Relaxed structures from a DFT study of these cases:
- (cyclopentadienyl)tris(dimethylamido)hafnium adsorbed on a full inhibitor layer of 1-hexyne (bound by BuCCH → C6H9* + ½ H2; 5.4 per nm²) on bare W(110)
- the reaction HfCp(NMe2)3 → C11H22HfN3* + H* (by C-H scission; HfCp(NMe2)3 = (cyclopentadienyl)tris(dimethylamido)hafnium) at a full inhibitor layer of 1-hexyne (bound by BuCCH → C6H9* + ½ H2; 5.4 per nm²) on bare W(110)
- the reaction HfCp(NMe2)3 → Hf(C5H5)(NMe2)2* + NMe2* (HfCp(NMe2)3 = (cyclopentadienyl)tris(dimethylamido)hafnium) at a full inhibitor layer of 1-hexyne (bound by BuCCH → C6H9* + ½ H2; 5.4 per nm²) on bare W(110)
- (cyclopentadienyl)tris(dimethylamido)hafnium adsorbed on a full inhibitor layer of 1-hexyne (bound by BuCCH → C6H9* + ½ H2; 5.4 per nm²), less one molecule per cell, on bare W(110)
- the reaction HfCp(NMe2)3 → C11H22HfN3* + H* (by C-H scission; HfCp(NMe2)3 = (cyclopentadienyl)tris(dimethylamido)hafnium) at a full inhibitor layer of 1-hexyne (bound by BuCCH → C6H9* + ½ H2; 5.4 per nm²), less one molecule per cell, on bare W(110)
- the reaction HfCp(NMe2)3 → Hf(C5H5)(NMe2)2* + NMe2* (HfCp(NMe2)3 = (cyclopentadienyl)tris(dimethylamido)hafnium) at a full inhibitor layer of 1-hexyne (bound by BuCCH → C6H9* + ½ H2; 5.4 per nm²), less one molecule per cell, on bare W(110)

They can include metastable forms and reference structures, such as a clean host or a free molecule. Learned potentials proposed many of the starting structures, and made any amorphous part.

A slab (C42H63W84), relaxed in r2SCAN+rVV10 with the first 42 atoms held:
189
Lattice="12.9382 0 0 -5.9863 11.47 0 0 0 27.5" pbc="T T F"
W 3.862 0.273 6
W 11.586 0.819 6
W 6.373 1.365 6
W 1.159 1.912 6
W 8.883 2.458 6
W 3.669 3.004 6
W -1.545 3.55 6
W 6.179 4.096 6
W 0.965 4.643 6
W 8.69 5.189 6
W 3.476 5.735 6
W -1.738 6.281 6
W 5.986 6.827 6
W 0.772 7.374 6
W 8.497 7.92 6
W 3.283 8.466 6
W -1.931 9.012 6
W 5.793 9.558 6
W 0.579 10.104 6
W -4.635 10.651 6
W 3.09 11.197 6
W 0 0 8.235
W 7.724 0.546 8.235
W 2.51 1.092 8.235
W 10.235 1.639 8.235
W 5.021 2.185 8.235
W -0.193 2.731 8.235
W 7.531 3.277 8.235
W 2.317 3.823 8.235
W 10.042 4.37 8.235
W 4.828 4.916 8.235
W -0.386 5.462 8.235
W 7.338 6.008 8.235
W 2.124 6.554 8.235
W -3.09 7.101 8.235
W 4.635 7.647 8.235
W -0.579 8.193 8.235
W 7.145 8.739 8.235
W 1.931 9.285 8.235
W -3.283 9.832 8.235
W 4.441 10.378 8.235
W -0.772 10.924 8.235
W 3.856 0.28 10.415
W 11.601 0.81 10.445
W 5.779 9.566 10.441
W 6.378 1.375 10.507
W 1.159 1.907 10.468
W 8.89 2.46 10.476
W 3.662 3.002 10.479
W -1.543 3.549 10.466
W 6.174 4.102 10.482
W 0.98 4.634 10.455
W 3.466 5.753 10.453
W -1.726 6.275 10.481
W 5.996 6.814 10.457
W 0.781 7.383 10.512
W 8.485 7.919 10.463
W 3.287 8.472 10.463
W -1.943 8.997 10.5
W 0.563 10.109 10.47
W -4.632 10.648 10.478
W 3.08 11.188 10.499
W 8.692 5.191 10.561
W 2.53 1.078 12.648
W 10.237 1.6 12.635
W -0.161 2.737 12.634
W 2.305 3.856 12.639
W 4.802 4.878 12.649
W 4.63 7.651 12.607
W 7.137 8.751 12.619
W -3.296 9.857 12.625
W -0.812 10.897 12.643
W 4.993 2.135 12.685
W -0.363 5.482 12.678
W 2.151 6.535 12.662
W 1.928 9.278 12.74
W 4.509 10.387 12.684
W 6.934 11.468 12.688
W 7.684 0.492 12.752
W 7.553 3.272 12.817
W 10.097 4.279 12.75
W 7.232 6.017 12.768
W -3.079 7.092 12.786
W -0.602 8.159 12.776
C 0.808 1.317 13.97
C 8.586 1.77 13.98
C 5.698 3.445 14.004
C -2.053 5.607 13.998
C 8.046 7.37 13.999
C 3.732 9.055 13.985
C 0.152 9.525 14.008
C 1.549 2.495 14.19
C 3.037 7.846 14.213
C -4.179 8.564 14.182
C 9.328 2.921 14.301
C 6.375 4.648 14.303
C -1.357 6.781 14.331
C 0.779 10.744 14.315
H 6.966 10.054 15.322
H -3.398 10.235 15.299
H 2.636 3.885 15.419
C 2.008 2.99 15.546
H 2.108 6.391 15.513
C -3.969 9.311 15.49
C 2.818 7.23 15.586
H 6.954 0.908 15.668
C 9.705 3.237 15.744
C 0.803 11.304 15.732
H 10.796 3.144 15.812
C 6.575 5.096 15.752
H 6.436 6.18 15.804
C -1.144 7.177 15.788
H 9.493 4.287 15.948
H 3.773 6.785 15.898
H -1.215 8.262 15.86
H -1.329 11.423 15.935
H 2.675 2.226 15.972
H 7.621 4.922 16.026
H 0.25 4.102 16.09
H -0.108 6.931 16.05
C 7.626 9.674 16.116
H -3.361 8.714 16.174
H 1.395 8.666 16.297
H 1.667 10.888 16.264
H -3.123 6.577 16.412
H 9.223 1.298 16.54
C 0.878 3.307 16.517
H 7.145 8.76 16.489
C -0.474 11.06 16.523
H 0.232 2.427 16.628
H 5.718 3.321 16.627
H 4.621 4.682 16.569
C 2.338 8.223 16.633
H 3.064 9.044 16.693
H -0.636 9.986 16.674
H 1.287 0.132 16.808
C 9.051 2.351 16.791
H 7.964 2.497 16.775
C 5.666 4.408 16.763
C -2.092 6.53 16.791
H 11.729 0.086 16.864
H -1.86 5.465 16.893
C -5.226 10.727 17.21
H 5.74 1.363 17.704
H 2.111 4.584 17.717
C 6.329 11.148 17.694
C 5.546 0.297 17.871
C 1.431 3.738 17.87
H 1.42 6.775 17.929
C 2.145 7.594 18.005
H -2.259 8.276 18.029
H -4.624 10.359 18.048
H 3.406 0.539 18.109
H 5.777 10.295 18.099
H 10.666 2.464 18.193
C 9.584 2.637 18.187
C 6.049 4.776 18.191
C -2.019 7.212 18.152
H 2.048 2.929 18.278
H 6.058 5.869 18.294
H 3.086 7.136 18.335
H 9.445 3.7 18.417
H 7.079 4.449 18.376
H 12.375 0.439 18.476
H -0.278 4.924 18.483
H -0.987 7.184 18.52
H 0.409 11.397 18.455
C 4.256 0.13 18.661
H 0.708 9.039 18.737
H 8.956 6.575 18.809
H -1.94 10.543 18.848
C 0.354 4.122 18.874
H 9.055 0.721 19.046
C 1.664 8.603 19.039
H 5.076 3.084 19.136
H -0.296 3.273 19.097
H 4.103 4.551 19.123
H 2.379 9.423 19.149
C 5.121 4.171 19.235
C -2.954 6.593 19.18
C 8.917 1.785 19.257
H 7.841 1.975 19.293
H -2.665 5.562 19.401
H 4.303 0.634 19.628
H 0.787 4.467 19.815
H 1.526 8.145 20.021
H -2.947 7.148 20.12
H 9.326 1.986 20.249
H 5.455 4.399 20.249

A slab (C53H86HfN3W84, net moment 0.7 μB), relaxed in r2SCAN+rVV10 with the first 42 atoms held:
227
Lattice="12.9382 0 0 -5.9863 11.47 0 0 0 32.5" pbc="T T F"
W 3.862 0.273 6
W 11.586 0.819 6
W 6.373 1.365 6
W 1.159 1.912 6
W 8.883 2.458 6
W 3.669 3.004 6
W -1.545 3.55 6
W 6.179 4.096 6
W 0.965 4.643 6
W 8.69 5.189 6
W 3.476 5.735 6
W -1.738 6.281 6
W 5.986 6.827 6
W 0.772 7.374 6
W 8.497 7.92 6
W 3.283 8.466 6
W -1.931 9.012 6
W 5.793 9.558 6
W 0.579 10.104 6
W -4.635 10.651 6
W 3.09 11.197 6
W 0 0 8.235
W 7.724 0.546 8.235
W 2.51 1.092 8.235
W 10.235 1.639 8.235
W 5.021 2.185 8.235
W -0.193 2.731 8.235
W 7.531 3.277 8.235
W 2.317 3.823 8.235
W 10.042 4.37 8.235
W 4.828 4.916 8.235
W -0.386 5.462 8.235
W 7.338 6.008 8.235
W 2.124 6.554 8.235
W -3.09 7.101 8.235
W 4.635 7.647 8.235
W -0.579 8.193 8.235
W 7.145 8.739 8.235
W 1.931 9.285 8.235
W -3.283 9.832 8.235
W 4.441 10.378 8.235
W -0.772 10.924 8.235
W 3.856 0.28 10.416
W 0.981 4.635 10.449
W 3.465 5.755 10.45
W 5.775 9.565 10.448
W 11.602 0.809 10.456
W 6.379 1.378 10.508
W 1.161 1.906 10.467
W 8.89 2.457 10.48
W 3.663 3.003 10.475
W -1.542 3.548 10.463
W 6.174 4.103 10.477
W -1.726 6.276 10.475
W 5.998 6.813 10.457
W 0.779 7.385 10.511
W 8.486 7.923 10.464
W 3.286 8.472 10.463
W -1.94 8.998 10.497
W 0.561 10.109 10.471
W -4.632 10.65 10.477
W 3.082 11.184 10.512
W 8.692 5.189 10.557
W 2.519 1.101 12.648
W -0.15 2.75 12.626
W 2.308 3.867 12.634
W 4.802 4.879 12.637
W 4.627 7.658 12.61
W 7.132 8.736 12.631
W -3.295 9.877 12.614
W -0.798 10.902 12.643
W 0.002 0 12.714
W 10.238 1.629 12.651
W 4.994 2.143 12.683
W 10.096 4.272 12.739
W -0.364 5.481 12.67
W 2.146 6.534 12.655
W 1.929 9.279 12.743
W 4.518 10.38 12.716
W 7.687 0.498 12.75
W 7.555 3.271 12.811
W 7.242 6.012 12.769
W -3.071 7.071 12.762
W -0.608 8.159 12.779
H 11.289 0.169 13.841
C 0.824 1.34 13.979
C 8.575 1.771 14.002
C 5.7 3.453 14.006
C -2.055 5.611 13.981
C 8.059 7.362 14.023
C 3.721 9.035 13.997
C 0.144 9.527 14.015
C -4.137 8.542 14.118
C 1.552 2.526 14.2
C 3.019 7.831 14.214
C 9.286 2.944 14.313
C 6.35 4.672 14.304
C -1.346 6.774 14.333
C 0.794 10.735 14.315
H -3.124 10.31 14.812
C -3.604 9.382 15.239
H 2.476 3.993 15.468
H 2.12 6.32 15.462
C 1.923 3.049 15.57
C 2.783 7.193 15.572
H 7.067 0.879 15.661
C 9.564 3.37 15.747
C 6.44 5.184 15.744
H 6.271 6.265 15.729
H -2.772 8.883 15.736
H 7.437 10.272 15.715
C 0.92 11.275 15.731
H 9.451 4.453 15.802
C -1.089 7.077 15.805
H 3.747 6.792 15.917
H -0.871 8.14 15.914
H 2.628 2.345 16.033
H 10.625 3.175 15.95
H 0.061 4.023 16.006
H 7.464 5.057 16.112
H -0.163 6.556 16.081
H 4.821 0.002 16.213
H 1.278 8.565 16.241
C -4.639 9.849 16.245
H 1.834 10.86 16.177
H 4.436 4.65 16.326
H -3.185 6.856 16.318
H 0.126 2.345 16.522
C 0.715 3.27 16.471
H 2.242 0.284 16.58
H 7.647 2.853 16.572
C 2.208 8.133 16.618
H 5.625 3.447 16.746
C 5.456 4.53 16.707
C -0.26 11.048 16.667
H 8.873 1.64 16.847
C 8.705 2.72 16.823
C -2.203 6.667 16.771
H 2.898 8.973 16.76
H 7.941 8.973 16.802
H -0.453 9.978 16.816
H -2.162 5.589 16.949
H 4.335 11.233 17.137
H 5.45 9.379 17.167
C -4.025 10.878 17.178
H -3.092 10.477 17.585
H 6.221 1.315 17.804
H 1.806 4.573 17.766
H 1.185 6.66 17.798
H 0.113 0.244 17.928
C 1.132 3.716 17.863
C 1.948 7.433 17.944
H -2.117 8.495 17.889
C 6.021 0.257 18.001
H 8.872 4.43 18.098
C 5.56 5.128 18.105
H 5.306 6.193 18.054
C -2.096 7.418 18.094
C 8.994 3.345 18.183
H 4.509 8.323 18.232
C 5.261 9.117 18.211
C 4.32 11.285 18.223
H 1.724 2.921 18.333
H -0.591 4.938 18.341
H 2.853 6.896 18.263
C -4.935 11.305 18.312
H 10.051 3.189 18.431
H 6.605 5.089 18.436
H 0.974 11.318 18.396
H -1.118 7.222 18.548
H 8.751 7.219 18.642
H 6.182 8.72 18.642
H 4.014 0.641 18.726
H 9.943 0.712 18.706
H 0.59 8.916 18.74
H -0.745 3.261 18.843
C -0.039 4.091 18.757
H 1.526 0.598 18.935
H 3.611 4.581 18.882
C 1.505 8.395 19.033
N 4.8 10.284 18.964
H -5.187 10.459 18.96
C 4.93 0.145 19.055
H 7.06 3.022 19.112
H 4.842 3.352 19.127
C 4.665 4.432 19.122
C -3.197 7.074 19.088
H 2.271 9.15 19.218
C 8.115 2.835 19.316
H -1.303 10.57 19.27
H -3.13 6.032 19.41
H 8.218 1.755 19.451
H 0.284 4.361 19.765
H -0.508 1.318 19.868
H 5.241 0.613 19.994
H -3.135 7.703 19.98
H 1.311 7.879 19.978
H 4.833 4.8 20.137
H 8.358 3.324 20.264
H 6.002 6.953 20.335
H 4.431 7.723 20.599
H 2.299 11.416 20.642
C 12.156 1.006 20.862
H 10.095 1.827 21.082
C 5.388 7.475 21.08
H 1.116 10.204 21.108
Hf 4.958 10.287 21.11
C 10.918 1.265 21.501
C 2.012 10.737 21.453
H -4.986 11.337 21.53
H 7.967 7.783 21.567
N 6.058 8.669 21.584
C 0.009 0.239 21.741
N 3.086 9.82 21.769
H 5.164 6.769 21.892
C 7.293 8.322 22.247
H 1.722 11.353 22.319
H 1.848 8.255 22.45
H 7.809 9.213 22.599
C 10.948 0.659 22.781
C 2.693 8.874 22.786
C 12.2 0.018 22.925
H 3.52 8.209 23.039
H 7.11 7.665 23.109
H 10.149 0.667 23.507
H 2.373 9.379 23.712
H 6.534 10.918 23.784
